Relaxed structures from a DFT study of these cases:
- a Si vacancy with added 2 H near the interface of SiO2 on 4H-SiC(11-20)
- a Si vacancy near the interface of SiO2 on 4H-SiC(11-20)

They can include metastable forms and reference structures, such as a clean host or a free molecule. Learned potentials proposed many of the starting structures, and made any amorphous part.

A periodic cell (C80H6O57Si105), relaxed in r2SCAN:
248
Lattice="10.6618 0 0 0 10.0772 0 0.455 0.5969 26.1351" pbc="T T T"
C 8.104 2.121 0.516
Si 2.806 0.164 0.615
C 2.827 2.086 0.58
C 6.42 9.527 0.61
Si 8.12 0.219 0.706
Si 4.573 5.196 0.713
C 4.553 7.086 0.655
C 10.051 7.23 0.734
Si 6.344 7.632 0.656
C 1.087 9.522 0.749
Si 1.022 2.643 0.766
Si 6.331 2.732 0.762
C 0.935 4.539 0.772
C 6.338 4.604 0.808
Si 9.922 5.361 0.776
Si 1.175 7.678 0.882
Si 9.022 2.738 2.13
Si 0.127 0.181 2.218
Si 5.449 0.159 2.156
Si 3.699 2.677 2.18
C 3.686 4.561 2.233
C 7.271 7.116 2.215
Si 3.72 7.721 2.245
Si 9.047 7.78 2.226
C 3.675 9.625 2.189
C 9.015 9.667 2.222
C 5.463 2.047 2.252
C 0.121 2.065 2.258
C 9.028 4.629 2.26
Si 1.913 5.172 2.282
Si 7.25 5.232 2.3
C 1.983 7.042 2.365
Si 2.802 0.176 3.743
C 2.795 2.068 3.735
C 8.135 2.098 3.714
C 6.358 9.625 3.719
Si 8.128 0.204 3.752
Si 1.013 2.689 3.79
Si 6.352 2.691 3.777
C 1.018 4.571 3.812
C 6.35 4.581 3.806
Si 4.579 5.208 3.776
Si 9.912 5.223 3.798
C 4.612 7.108 3.77
C 9.916 7.124 3.776
Si 1.037 7.728 3.818
Si 6.38 7.741 3.758
C 1.028 9.618 3.759
Si 0.134 0.177 5.304
Si 5.465 0.176 5.28
C 0.129 2.068 5.322
C 5.465 2.069 5.311
Si 3.686 2.692 5.288
Si 9.018 2.703 5.287
C 3.689 4.582 5.312
C 9.019 4.59 5.322
Si 1.915 5.212 5.334
Si 7.243 5.218 5.33
C 1.923 7.108 5.343
C 7.253 7.114 5.304
Si 3.7 7.733 5.304
Si 9.024 7.744 5.309
C 3.689 9.622 5.287
C 9.014 9.635 5.293
Si 2.799 0.176 6.833
Si 8.128 0.184 6.835
C 2.796 2.07 6.83
C 8.128 2.078 6.834
C 4.585 7.109 6.838
C 9.915 7.117 6.844
Si 6.36 7.736 6.839
C 1.021 9.625 6.847
C 6.352 9.625 6.827
Si 1.018 2.695 6.861
Si 6.351 2.697 6.852
C 1.024 4.584 6.866
C 6.355 4.586 6.862
Si 4.579 5.214 6.851
Si 9.914 5.221 6.852
Si 1.029 7.737 6.864
C 5.46 2.072 8.391
C 10.791 2.075 8.406
Si 3.681 2.693 8.375
Si 9.017 2.705 8.385
C 3.686 4.581 8.385
C 9.027 4.59 8.38
Si 1.912 5.214 8.404
Si 7.25 5.217 8.396
C 1.918 7.111 8.396
C 7.25 7.113 8.377
Si 3.693 7.732 8.373
Si 9.025 7.74 8.378
C 3.684 9.621 8.374
C 9.014 9.629 8.373
Si 5.459 10.255 8.373
Si 10.791 10.258 8.389
C 2.789 2.063 9.906
C 8.12 2.076 9.922
Si 6.345 2.698 9.939
C 1.032 4.584 9.95
C 6.347 4.584 9.924
Si 4.582 5.209 9.921
Si 9.924 5.233 9.935
C 4.588 7.103 9.897
C 9.922 7.119 9.906
Si 1.032 7.737 9.931
Si 6.361 7.737 9.909
C 1.013 9.629 9.933
C 6.343 9.626 9.913
Si 2.791 10.248 9.917
Si 8.119 10.256 9.911
Si 1.014 2.698 9.955
C 8.935 4.562 11.322
Si 3.674 2.68 11.438
C 7.265 7.119 11.438
Si 3.708 7.713 11.43
Si 9.041 7.723 11.442
C 8.999 9.633 11.444
C 5.449 2.068 11.484
C 10.779 2.089 11.523
Si 9.011 2.709 11.486
C 3.713 4.561 11.457
Si 1.954 5.207 11.476
Si 7.241 5.229 11.475
C 1.936 7.1 11.455
C 3.68 9.602 11.455
Si 5.444 10.254 11.457
Si 10.778 10.261 11.477
C 2.747 2.021 12.924
C 4.647 7.035 12.907
C 8.084 2.042 13.005
Si 6.332 2.69 13.044
C 6.373 4.573 13.034
Si 4.598 5.155 13.012
C 9.943 7.281 12.983
Si 1.09 7.713 13.012
Si 6.38 7.741 12.96
C 0.995 9.615 13.016
C 6.301 9.629 12.993
Si 2.774 10.223 12.995
Si 8.08 10.223 12.984
Si 1.031 2.719 13.079
C 1.224 4.591 13.073
H 10.882 5.007 13.056
H 9.286 4.933 13.586
Si 3.86 7.679 14.408
Si 3.576 2.587 14.451
Si 8.961 2.703 14.472
Si 7.248 5.291 14.541
C 2.082 7.199 14.544
C 7.249 7.153 14.513
Si 9.011 7.677 14.537
C 3.722 9.52 14.49
C 8.981 9.553 14.47
Si 10.693 10.206 14.522
C 5.365 2.036 14.578
C 10.72 2.03 14.597
C 3.748 4.489 14.612
C 8.958 4.564 14.557
Si 2.033 5.313 14.623
Si 5.452 10.22 14.59
H 8.479 9.913 15.378
H 2.881 2.075 15.647
O 0.963 5.038 15.816
O 9.71 6.905 15.847
O 4.752 7.267 15.751
O 3.052 9.483 15.812
O 6.2 9.465 15.847
O 5.499 2.69 15.889
O 6.401 5.034 15.913
Si 10.019 5.291 15.905
O 0.552 9.45 15.873
O 8.466 2.288 16.001
O 0.351 2.41 16.004
Si 4.979 4.27 16.019
Si 6.29 7.817 15.988
Si 1.783 8.401 15.969
Si 9.701 2.784 16.962
O 9.617 4.406 17.223
O 4.318 4.585 17.447
O 6.938 7.485 17.443
O 1.66 7.599 17.357
O 9.714 2.053 18.368
Si 7.161 8.125 18.929
Si 4.542 4.256 19.005
Si 1.732 7.781 18.957
O 8.609 8.869 18.98
O 5.853 9.063 19.15
O 3.316 8.005 19.224
O 4.023 2.775 19.3
O 6.112 4.322 19.359
O 0.635 8.912 19.361
O 3.673 10.403 19.637
O 1.392 6.463 19.845
Si 9.317 2.101 19.929
O 3.729 5.284 19.921
Si 4.403 9.009 19.861
Si 9.837 9.199 20.009
O 7.762 2.446 20.141
O 7.187 7.087 20.161
Si 3.295 1.727 20.257
O 1.708 2.005 20.254
O 9.682 0.648 20.488
Si 6.874 3.689 20.643
O 10.156 3.195 20.764
Si 2.452 5.695 20.813
Si 0.984 2.974 21.326
O 7.741 4.857 21.327
O 1.724 4.404 21.435
O 9.726 8.378 21.389
O 4.607 8.633 21.418
Si 7.173 6.34 21.597
O 5.805 3.236 21.745
O 3.715 1.769 21.814
O 3.014 6.611 22.031
O 5.654 6.337 22.172
Si 4.413 7.356 22.391
Si 5.003 2.201 22.668
O 8.107 6.99 22.745
O 1.016 2.282 22.8
Si 8.989 8.341 22.819
O 5.907 0.918 22.982
O 7.998 9.573 23.127
Si 7.199 0.659 23.917
O 8.082 2.026 23.922
O 4.42 7.888 23.912
O 4.544 2.902 24.037
O 10.047 3.773 24.047
O 10.136 8.274 23.966
Si 0.862 3.128 24.167
O 2.228 4.017 24.34
O 7.595 4.562 24.43
Si 8.647 3.304 24.741
Si 3.644 3.668 25.12
Si 3.966 8.354 25.378
Si 10.306 8.983 25.401
O 6.479 10.472 25.375
O 4.321 5.099 25.527
Si 7.77 5.799 25.497
O 7.45 7.424 25.46
O 0.972 9.959 25.521
O 3.875 9.994 25.476
O 9.152 10.118 25.52
O 0.76 2.453 25.64
H 6.017 2.887 25.735
O 9.38 5.658 25.673
O 2.477 7.747 25.7
H 1.917 5.532 26.037

A periodic cell (C80H6O57Si105, charge +1, net moment 1 μB), relaxed in r2SCAN:
248
Lattice="10.6618 0 0 0 10.0772 0 0.455 0.5969 26.1351" pbc="T T T"
C 8.1 2.121 0.516
Si 2.801 0.166 0.613
C 2.821 2.087 0.581
C 6.414 9.527 0.608
Si 8.116 0.22 0.704
Si 4.567 5.197 0.71
C 4.547 7.086 0.656
C 10.045 7.23 0.736
Si 6.339 7.631 0.653
C 1.081 9.523 0.75
Si 1.017 2.643 0.763
Si 6.327 2.732 0.759
C 0.929 4.539 0.772
C 6.332 4.604 0.807
Si 9.916 5.361 0.774
Si 1.17 7.677 0.881
Si 9.017 2.738 2.126
Si 0.121 0.181 2.217
Si 5.444 0.159 2.153
Si 3.694 2.678 2.176
C 3.68 4.561 2.234
C 7.265 7.117 2.216
Si 3.715 7.722 2.243
Si 9.041 7.78 2.225
C 3.67 9.625 2.191
C 9.01 9.667 2.223
C 5.458 2.047 2.252
C 0.116 2.065 2.258
C 9.022 4.628 2.261
Si 1.907 5.172 2.279
Si 7.244 5.232 2.296
C 1.978 7.042 2.368
Si 2.797 0.176 3.74
Si 8.123 0.204 3.75
C 2.79 2.068 3.736
C 8.129 2.096 3.716
C 6.352 9.624 3.72
Si 1.008 2.689 3.787
Si 6.347 2.691 3.774
C 1.012 4.571 3.814
C 6.343 4.581 3.807
Si 4.572 5.209 3.772
Si 9.906 5.223 3.794
C 4.607 7.108 3.772
C 9.91 7.123 3.778
Si 1.031 7.729 3.816
Si 6.374 7.741 3.756
C 1.023 9.618 3.76
Si 0.129 0.177 5.301
Si 5.46 0.175 5.277
C 0.123 2.068 5.324
C 5.458 2.068 5.312
Si 3.68 2.692 5.284
Si 9.013 2.702 5.283
C 3.682 4.582 5.313
C 9.012 4.588 5.325
Si 1.909 5.213 5.33
Si 7.237 5.218 5.324
C 1.918 7.108 5.345
C 7.249 7.113 5.306
Si 3.695 7.733 5.301
Si 9.019 7.743 5.307
C 3.684 9.622 5.289
C 9.009 9.633 5.295
Si 2.794 0.176 6.83
Si 8.124 0.18 6.833
C 2.789 2.071 6.832
C 8.121 2.074 6.835
Si 6.345 2.695 6.846
Si 4.572 5.215 6.845
Si 9.908 5.221 6.847
C 4.581 7.11 6.841
C 9.911 7.115 6.848
Si 6.355 7.736 6.836
C 1.017 9.626 6.849
C 6.348 9.624 6.829
Si 1.013 2.696 6.857
C 1.016 4.584 6.87
C 6.346 4.584 6.862
Si 1.025 7.738 6.862
C 5.45 2.069 8.391
C 10.783 2.076 8.409
Si 3.672 2.695 8.368
Si 9.009 2.699 8.378
C 3.678 4.582 8.386
C 9.014 4.586 8.383
Si 1.907 5.219 8.397
Si 7.24 5.219 8.386
C 1.915 7.114 8.4
C 7.247 7.111 8.379
Si 3.691 7.735 8.371
Si 9.023 7.736 8.379
C 3.68 9.622 8.377
C 9.013 9.623 8.376
Si 5.456 10.251 8.371
Si 10.788 10.259 8.387
C 2.78 2.068 9.907
C 8.107 2.057 9.915
Si 6.338 2.696 9.924
C 6.335 4.582 9.922
Si 4.57 5.218 9.912
Si 9.922 5.228 9.917
C 4.588 7.107 9.901
C 9.922 7.115 9.919
Si 1.031 7.743 9.93
Si 6.363 7.733 9.91
C 1.011 9.634 9.935
C 6.343 9.62 9.918
Si 8.118 10.246 9.909
Si 2.789 10.252 9.915
Si 1.006 2.703 9.95
C 1.025 4.589 9.951
C 8.902 4.5 11.279
Si 3.66 2.694 11.428
C 7.279 7.112 11.446
Si 3.707 7.722 11.43
Si 9.052 7.752 11.449
C 9.006 9.636 11.45
C 5.437 2.069 11.482
C 10.771 2.091 11.526
Si 8.992 2.668 11.465
C 3.701 4.574 11.463
Si 1.926 5.237 11.471
Si 7.222 5.224 11.459
C 1.932 7.122 11.464
C 3.68 9.612 11.46
Si 5.444 10.251 11.455
Si 10.787 10.266 11.48
C 2.749 2.042 12.926
H 10.044 6.13 12.896
C 4.65 7.048 12.911
C 8.066 2.031 13.015
Si 6.326 2.697 13.009
C 6.367 4.57 13.029
Si 4.596 5.171 13.008
C 9.976 7.213 12.997
Si 6.39 7.736 12.962
Si 1.099 7.773 13.018
C 1.016 9.643 13.02
C 6.308 9.627 12.993
Si 2.779 10.245 12.995
Si 8.089 10.215 12.991
Si 1.002 2.73 13.082
C 1.319 4.567 13.086
H 9.379 4.813 13.549
Si 3.55 2.63 14.444
Si 3.878 7.685 14.421
Si 8.952 2.691 14.482
C 8.985 4.546 14.532
Si 7.277 5.291 14.516
C 7.265 7.15 14.511
Si 9.03 7.695 14.538
C 3.725 9.545 14.508
C 8.992 9.553 14.475
Si 10.704 10.216 14.525
C 5.359 2.03 14.619
C 10.715 2.033 14.603
C 3.76 4.512 14.617
Si 2.029 5.351 14.638
C 2.094 7.232 14.551
Si 5.488 10.203 14.596
H 8.505 9.938 15.379
H 2.882 2.107 15.652
O 0.973 5.053 15.829
O 9.717 6.904 15.841
O 4.771 7.264 15.756
O 3.067 9.51 15.812
O 5.522 2.683 15.867
O 6.445 4.991 15.893
Si 10.025 5.293 15.901
O 0.566 9.474 15.88
O 6.222 9.454 15.853
O 8.454 2.28 16.005
O 0.338 2.427 15.999
Si 4.993 4.298 16.022
Si 6.316 7.805 16
Si 1.792 8.423 15.988
Si 9.687 2.788 16.97
O 9.598 4.412 17.208
O 4.343 4.58 17.447
O 6.96 7.462 17.445
O 1.674 7.608 17.36
O 9.707 2.058 18.37
Si 7.175 8.108 18.938
Si 4.551 4.256 19.019
Si 1.738 7.781 18.969
O 8.617 8.858 18.979
O 5.862 9.041 19.137
O 3.319 8.017 19.224
O 3.992 2.79 19.295
O 6.123 4.3 19.355
O 0.637 8.908 19.361
O 3.713 10.413 19.628
O 1.403 6.455 19.842
Si 9.321 2.097 19.94
O 3.752 5.309 19.913
Si 4.418 9.007 19.863
Si 9.841 9.192 20.015
O 7.766 2.433 20.155
O 7.196 7.07 20.166
Si 3.294 1.722 20.258
O 1.703 1.973 20.256
O 9.69 0.643 20.486
Si 6.878 3.678 20.653
O 10.166 3.195 20.76
Si 2.466 5.691 20.812
Si 0.994 2.962 21.323
O 7.743 4.847 21.335
O 1.755 4.382 21.413
O 9.726 8.372 21.392
O 4.619 8.629 21.418
Si 7.177 6.329 21.607
O 5.796 3.232 21.743
O 3.71 1.768 21.814
O 3.018 6.608 22.032
O 5.657 6.331 22.178
Si 4.417 7.353 22.393
Si 4.997 2.198 22.671
O 1.016 2.281 22.8
O 8.111 6.983 22.753
Si 8.989 8.337 22.823
O 5.902 0.914 22.981
O 7.994 9.568 23.128
Si 7.195 0.656 23.915
O 8.077 2.023 23.922
O 4.419 7.888 23.913
O 4.54 2.9 24.04
O 10.041 3.773 24.044
O 10.137 8.273 23.968
Si 0.856 3.127 24.166
O 2.221 4.018 24.341
O 7.588 4.561 24.429
Si 8.642 3.303 24.735
Si 3.638 3.67 25.117
Si 3.961 8.355 25.376
Si 10.302 8.982 25.401
O 6.474 10.473 25.376
O 4.314 5.1 25.526
Si 7.764 5.799 25.493
O 7.446 7.424 25.461
O 0.968 9.96 25.526
O 3.87 9.995 25.477
O 9.149 10.118 25.521
O 0.753 2.453 25.64
H 6.01 2.882 25.735
O 9.374 5.656 25.673
O 2.472 7.747 25.701
H 1.91 5.532 26.036

A periodic cell (C80H6O57Si105, charge +2), relaxed in r2SCAN:
248
Lattice="10.6618 0 0 0 10.0772 0 0.455 0.5969 26.1351" pbc="T T T"
C 8.1 2.124 0.515
Si 2.806 0.172 0.606
C 2.823 2.091 0.579
Si 6.341 7.632 0.648
C 6.415 9.531 0.6
Si 8.121 0.226 0.701
Si 4.568 5.2 0.704
C 4.549 7.09 0.654
C 10.047 7.232 0.735
C 1.082 9.527 0.742
Si 1.019 2.644 0.755
Si 6.328 2.735 0.755
C 0.929 4.541 0.77
C 6.333 4.607 0.803
Si 9.917 5.362 0.77
Si 1.171 7.674 0.878
Si 5.447 0.163 2.148
Si 9.018 2.738 2.123
Si 0.121 0.181 2.217
Si 3.695 2.68 2.173
C 3.681 4.564 2.233
C 7.267 7.119 2.215
Si 3.719 7.725 2.238
Si 9.042 7.781 2.223
C 3.671 9.628 2.188
C 9.011 9.669 2.223
C 5.46 2.05 2.251
C 0.118 2.065 2.255
C 9.023 4.629 2.263
Si 1.908 5.173 2.273
Si 7.244 5.234 2.291
C 1.981 7.046 2.367
Si 2.801 0.179 3.737
Si 8.123 0.206 3.748
C 2.793 2.07 3.736
C 8.131 2.098 3.716
C 6.354 9.626 3.718
Si 1.011 2.69 3.783
Si 6.349 2.693 3.771
C 1.014 4.572 3.812
C 6.345 4.582 3.806
Si 4.573 5.211 3.768
Si 9.911 5.226 3.791
C 4.608 7.11 3.771
C 9.913 7.124 3.778
Si 1.034 7.731 3.814
Si 6.376 7.742 3.753
C 1.026 9.619 3.758
Si 0.132 0.179 5.298
Si 5.461 0.176 5.274
C 0.126 2.068 5.322
C 5.461 2.069 5.311
Si 3.682 2.693 5.283
Si 9.017 2.701 5.281
C 3.684 4.583 5.314
C 9.013 4.587 5.33
Si 1.912 5.215 5.324
Si 7.238 5.221 5.321
C 1.92 7.109 5.344
C 7.25 7.115 5.306
Si 3.698 7.735 5.298
Si 9.02 7.745 5.304
C 3.686 9.623 5.289
C 9.012 9.634 5.294
Si 2.797 0.177 6.828
Si 8.124 0.179 6.83
C 2.792 2.072 6.832
C 8.123 2.074 6.834
Si 6.347 2.696 6.846
Si 4.574 5.218 6.842
Si 9.917 5.228 6.843
C 4.582 7.111 6.841
C 9.913 7.116 6.848
Si 6.356 7.738 6.834
C 1.019 9.626 6.847
C 6.349 9.625 6.829
Si 1.015 2.695 6.853
C 1.02 4.583 6.867
C 6.347 4.584 6.861
Si 1.029 7.74 6.858
C 5.452 2.07 8.391
C 10.786 2.074 8.407
Si 3.674 2.692 8.369
Si 9.011 2.692 8.377
C 3.683 4.582 8.388
C 9.006 4.58 8.384
Si 1.912 5.222 8.387
Si 7.236 5.224 8.385
C 1.917 7.114 8.399
C 7.247 7.113 8.381
Si 3.693 7.738 8.368
Si 9.022 7.737 8.376
C 3.682 9.623 8.377
C 9.014 9.624 8.376
Si 5.457 10.251 8.37
Si 10.79 10.257 8.383
C 2.783 2.067 9.909
C 8.104 2.056 9.908
Si 1.01 2.693 9.946
Si 6.333 2.689 9.932
C 1.028 4.583 9.94
C 6.337 4.576 9.925
Si 4.563 5.229 9.914
Si 9.935 5.237 9.915
C 4.588 7.11 9.903
C 9.923 7.116 9.918
Si 1.033 7.746 9.924
Si 6.364 7.735 9.913
C 1.012 9.632 9.933
C 6.34 9.622 9.921
Si 2.791 10.25 9.915
Si 8.117 10.239 9.911
C 8.891 4.479 11.237
Si 3.66 2.684 11.435
Si 1.916 5.247 11.445
C 7.28 7.114 11.449
Si 3.71 7.723 11.436
C 5.44 2.07 11.488
C 10.775 2.084 11.519
Si 8.996 2.652 11.473
C 3.701 4.566 11.48
Si 7.222 5.232 11.476
C 1.931 7.121 11.464
Si 9.052 7.752 11.451
C 3.677 9.613 11.463
C 9.005 9.634 11.453
Si 5.442 10.251 11.462
Si 10.787 10.257 11.477
C 2.758 2.04 12.937
H 10.045 6.125 12.905
C 4.651 7.047 12.912
C 8.072 2.034 13.009
Si 6.323 2.69 13.038
C 6.375 4.571 13.031
Si 4.603 5.171 13.025
C 9.977 7.21 13
Si 6.39 7.742 12.97
Si 1.097 7.768 13.023
C 1.01 9.638 13.02
C 6.303 9.63 12.998
Si 2.774 10.232 13.005
Si 8.082 10.216 12.995
Si 0.994 2.7 13.08
C 1.387 4.523 13.066
H 9.366 4.823 13.55
Si 3.875 7.684 14.424
Si 3.573 2.612 14.468
Si 8.944 2.692 14.484
C 8.979 4.547 14.53
Si 7.27 5.299 14.528
C 7.265 7.157 14.515
Si 9.027 7.695 14.545
C 3.719 9.536 14.513
C 8.988 9.556 14.477
Si 10.703 10.206 14.53
C 5.362 2.038 14.602
C 10.711 2.03 14.614
C 3.77 4.504 14.618
C 2.09 7.221 14.55
Si 5.469 10.216 14.605
Si 2.052 5.348 14.653
H 8.497 9.934 15.383
H 2.865 2.11 15.66
O 0.965 5.024 15.799
O 9.725 6.901 15.839
O 4.77 7.266 15.752
O 3.067 9.49 15.825
O 5.51 2.687 15.891
O 6.44 5.008 15.899
Si 10.02 5.29 15.901
O 0.566 9.463 15.879
O 6.216 9.462 15.852
O 8.453 2.279 16.003
O 0.335 2.413 15.998
Si 5.003 4.281 16.047
Si 6.311 7.814 16.009
Si 1.791 8.41 16.002
Si 9.681 2.782 16.978
O 9.6 4.408 17.203
O 6.963 7.467 17.444
O 1.661 7.587 17.364
O 4.337 4.601 17.454
O 9.711 2.052 18.372
Si 7.172 8.112 18.943
Si 4.543 4.268 19.028
Si 1.73 7.78 18.977
O 8.613 8.865 18.977
O 5.855 9.039 19.134
O 3.31 8.024 19.217
O 3.988 2.8 19.295
O 6.116 4.314 19.361
O 0.63 8.913 19.352
O 3.712 10.419 19.626
Si 9.316 2.096 19.945
O 3.741 5.318 19.921
O 1.393 6.462 19.857
Si 4.411 9.011 19.861
Si 9.836 9.194 20.014
O 7.761 2.44 20.142
O 7.199 7.074 20.169
Si 3.29 1.728 20.255
O 1.698 1.978 20.251
O 9.682 0.643 20.492
Si 6.876 3.683 20.651
O 10.161 3.196 20.762
Si 2.457 5.694 20.825
Si 0.99 2.962 21.321
O 7.744 4.847 21.338
O 1.746 4.384 21.423
O 9.725 8.369 21.388
O 4.611 8.629 21.415
Si 7.176 6.329 21.608
O 5.799 3.23 21.743
O 3.702 1.775 21.813
O 3.013 6.609 22.044
O 5.656 6.332 22.177
Si 4.416 7.353 22.39
Si 4.994 2.198 22.665
O 1.012 2.276 22.799
O 8.109 6.982 22.758
Si 8.989 8.335 22.818
O 5.894 0.91 22.979
O 7.998 9.568 23.132
Si 7.19 0.655 23.905
O 8.072 2.022 23.924
O 4.425 7.891 23.912
O 4.544 2.898 24.04
O 10.042 3.775 24.045
O 10.138 8.271 23.966
Si 0.856 3.126 24.16
O 2.22 4.019 24.342
O 7.586 4.561 24.428
Si 8.641 3.305 24.726
Si 3.639 3.672 25.108
Si 3.964 8.358 25.369
Si 10.3 8.978 25.396
O 6.476 10.475 25.375
O 4.313 5.103 25.525
Si 7.765 5.801 25.485
O 7.45 7.427 25.46
O 0.973 9.96 25.531
O 3.872 9.998 25.475
O 9.162 10.124 25.524
O 0.754 2.451 25.638
H 6.012 2.879 25.733
O 9.373 5.658 25.674
O 2.474 7.751 25.7
H 1.909 5.533 26.032

A periodic cell (C80H6O57Si105, charge +2), relaxed in r2SCAN:
248
Lattice="10.6618 0 0 0 10.0772 0 0.455 0.5969 26.1351" pbc="T T T"
C 8.105 2.122 0.516
Si 2.811 0.171 0.606
C 2.827 2.088 0.579
Si 6.345 7.628 0.648
C 6.419 9.528 0.599
Si 8.126 0.224 0.702
Si 4.571 5.196 0.703
C 4.553 7.086 0.654
C 10.051 7.228 0.737
C 1.086 9.524 0.742
Si 1.022 2.64 0.753
Si 6.333 2.733 0.754
C 0.933 4.537 0.77
C 6.337 4.604 0.803
Si 9.921 5.358 0.771
Si 1.175 7.667 0.881
Si 5.452 0.159 2.149
Si 9.023 2.734 2.124
Si 0.126 0.177 2.222
Si 3.699 2.677 2.172
C 3.686 4.561 2.232
C 7.272 7.115 2.214
Si 3.725 7.72 2.239
Si 9.047 7.777 2.226
C 3.675 9.623 2.188
C 9.016 9.665 2.224
C 5.464 2.046 2.25
C 0.123 2.061 2.255
C 9.028 4.624 2.264
Si 1.912 5.168 2.274
Si 7.248 5.23 2.291
C 1.986 7.042 2.369
Si 2.807 0.174 3.739
C 2.798 2.065 3.735
C 8.137 2.093 3.716
C 6.359 9.621 3.717
Si 8.129 0.201 3.751
Si 1.018 2.685 3.784
Si 6.355 2.689 3.772
C 1.02 4.567 3.812
C 6.352 4.578 3.805
Si 4.579 5.206 3.769
Si 9.916 5.22 3.793
C 4.614 7.105 3.771
C 9.919 7.12 3.779
Si 1.04 7.725 3.818
Si 6.381 7.737 3.754
C 1.032 9.614 3.759
Si 0.137 0.174 5.301
Si 5.466 0.171 5.276
C 0.133 2.063 5.322
C 5.467 2.064 5.311
Si 3.689 2.689 5.283
Si 9.024 2.697 5.281
C 3.692 4.578 5.312
C 9.02 4.582 5.329
Si 1.92 5.209 5.327
Si 7.245 5.215 5.323
C 1.926 7.104 5.347
C 7.256 7.109 5.306
Si 3.704 7.729 5.301
Si 9.026 7.739 5.307
C 3.692 9.617 5.289
C 9.018 9.629 5.294
Si 2.802 0.171 6.829
Si 8.129 0.174 6.831
C 2.799 2.065 6.83
C 8.13 2.068 6.832
Si 6.354 2.691 6.847
Si 4.581 5.211 6.844
Si 9.927 5.22 6.845
C 4.588 7.105 6.842
Si 6.361 7.731 6.836
C 1.024 9.62 6.849
C 6.354 9.619 6.829
Si 1.024 2.69 6.854
C 1.03 4.578 6.868
C 6.356 4.58 6.86
C 9.92 7.111 6.851
Si 1.035 7.734 6.862
C 5.459 2.064 8.389
C 10.794 2.069 8.406
Si 3.681 2.688 8.369
Si 9.022 2.689 8.374
C 3.692 4.576 8.386
C 9.018 4.575 8.38
Si 1.919 5.213 8.396
Si 7.248 5.216 8.387
C 1.922 7.108 8.402
C 7.254 7.107 8.383
Si 3.698 7.729 8.371
Si 9.027 7.732 8.376
C 3.685 9.616 8.378
C 9.018 9.619 8.376
Si 5.459 10.246 8.369
Si 10.796 10.252 8.384
C 2.79 2.061 9.906
C 8.112 2.054 9.902
Si 1.017 2.692 9.947
Si 6.338 2.686 9.933
C 1.039 4.581 9.949
C 6.352 4.571 9.916
Si 4.577 5.209 9.921
Si 9.944 5.231 9.919
C 4.593 7.099 9.904
C 9.929 7.111 9.923
Si 1.043 7.739 9.933
Si 6.363 7.73 9.91
C 1.014 9.627 9.937
C 6.341 9.617 9.919
Si 2.794 10.246 9.915
Si 8.113 10.237 9.901
C 8.882 4.49 11.234
Si 3.669 2.68 11.434
Si 3.718 7.717 11.436
Si 9.036 7.739 11.435
C 5.447 2.068 11.485
C 10.778 2.089 11.521
Si 9 2.658 11.469
C 3.715 4.562 11.46
Si 1.961 5.213 11.471
Si 7.214 5.229 11.482
C 1.942 7.106 11.463
C 7.274 7.113 11.454
C 3.679 9.605 11.461
C 9 9.642 11.456
Si 5.442 10.253 11.46
Si 10.782 10.263 11.472
C 2.74 2.03 12.927
C 4.651 7.041 12.917
C 8.075 2.049 12.999
Si 6.321 2.694 13.042
C 6.368 4.576 13.038
H 10.873 5.043 13.047
Si 4.592 5.162 13.02
C 9.969 7.402 13.026
Si 1.136 7.723 13.033
Si 6.381 7.749 12.974
C 0.979 9.636 13.027
C 6.299 9.634 12.999
Si 2.783 10.227 13.001
Si 8.069 10.232 12.992
Si 1.023 2.731 13.078
C 1.216 4.611 13.063
H 9.29 4.971 13.546
Si 3.87 7.686 14.425
Si 3.566 2.596 14.462
Si 8.958 2.727 14.458
C 8.965 4.6 14.523
Si 7.244 5.307 14.546
C 7.251 7.171 14.528
C 3.718 9.529 14.502
C 8.972 9.592 14.485
Si 10.692 10.224 14.542
C 5.362 2.042 14.588
C 10.716 2.055 14.602
C 3.744 4.494 14.614
Si 2.035 5.324 14.632
C 2.091 7.21 14.561
Si 9.004 7.711 14.592
Si 5.453 10.225 14.603
H 8.45 9.935 15.391
H 2.872 2.079 15.655
O 0.959 5.041 15.81
O 4.757 7.27 15.761
O 3.053 9.496 15.817
O 5.491 2.691 15.885
O 6.404 5.025 15.908
Si 10.021 5.307 15.907
O 9.72 6.923 15.861
O 0.553 9.457 15.876
O 6.2 9.473 15.855
O 8.447 2.324 15.975
O 0.332 2.426 15.998
Si 4.974 4.277 16.038
Si 6.288 7.828 16.02
Si 1.788 8.411 15.999
Si 9.674 2.795 16.968
O 9.591 4.42 17.201
O 6.953 7.483 17.45
O 1.658 7.593 17.364
O 4.313 4.589 17.454
O 9.683 2.056 18.358
Si 7.168 8.125 18.949
Si 4.538 4.253 19.021
Si 1.736 7.778 18.976
O 8.615 8.867 18.978
O 5.853 9.056 19.142
O 3.321 8.002 19.215
O 4.018 2.77 19.291
O 6.112 4.319 19.355
O 0.638 8.912 19.357
O 3.673 10.398 19.633
Si 9.307 2.099 19.935
O 3.727 5.283 19.93
O 1.393 6.46 19.855
Si 4.405 9.006 19.863
Si 9.842 9.197 20.012
O 7.752 2.437 20.146
O 1.703 2.003 20.244
O 7.193 7.085 20.173
Si 3.289 1.722 20.253
O 9.688 0.648 20.482
Si 6.87 3.686 20.645
O 10.154 3.198 20.75
Si 2.45 5.69 20.828
Si 0.981 2.97 21.318
O 7.742 4.849 21.33
O 1.722 4.397 21.443
O 9.728 8.376 21.389
O 4.612 8.627 21.417
Si 7.177 6.33 21.607
O 5.795 3.236 21.743
O 3.705 1.767 21.812
O 3.015 6.607 22.042
O 5.659 6.331 22.181
Si 4.417 7.35 22.39
Si 4.996 2.197 22.661
O 1.006 2.275 22.794
O 8.115 6.979 22.756
Si 8.992 8.333 22.818
O 5.901 0.913 22.976
O 8 9.564 23.136
Si 7.194 0.655 23.903
O 8.082 2.018 23.924
O 4.426 7.887 23.913
O 4.546 2.892 24.04
O 10.046 3.777 24.047
O 10.143 8.268 23.967
Si 0.859 3.124 24.156
O 2.223 4.015 24.341
O 7.59 4.558 24.427
Si 8.646 3.303 24.725
Si 3.643 3.669 25.107
Si 3.968 8.355 25.369
Si 10.303 8.972 25.398
O 6.482 10.474 25.375
O 4.317 5.099 25.524
Si 7.768 5.799 25.484
O 7.453 7.425 25.459
O 0.976 9.958 25.536
O 3.875 9.995 25.476
O 9.168 10.121 25.526
O 0.758 2.447 25.634
H 6.018 2.875 25.732
O 9.376 5.656 25.676
O 2.477 7.749 25.702
H 1.912 5.529 26.031
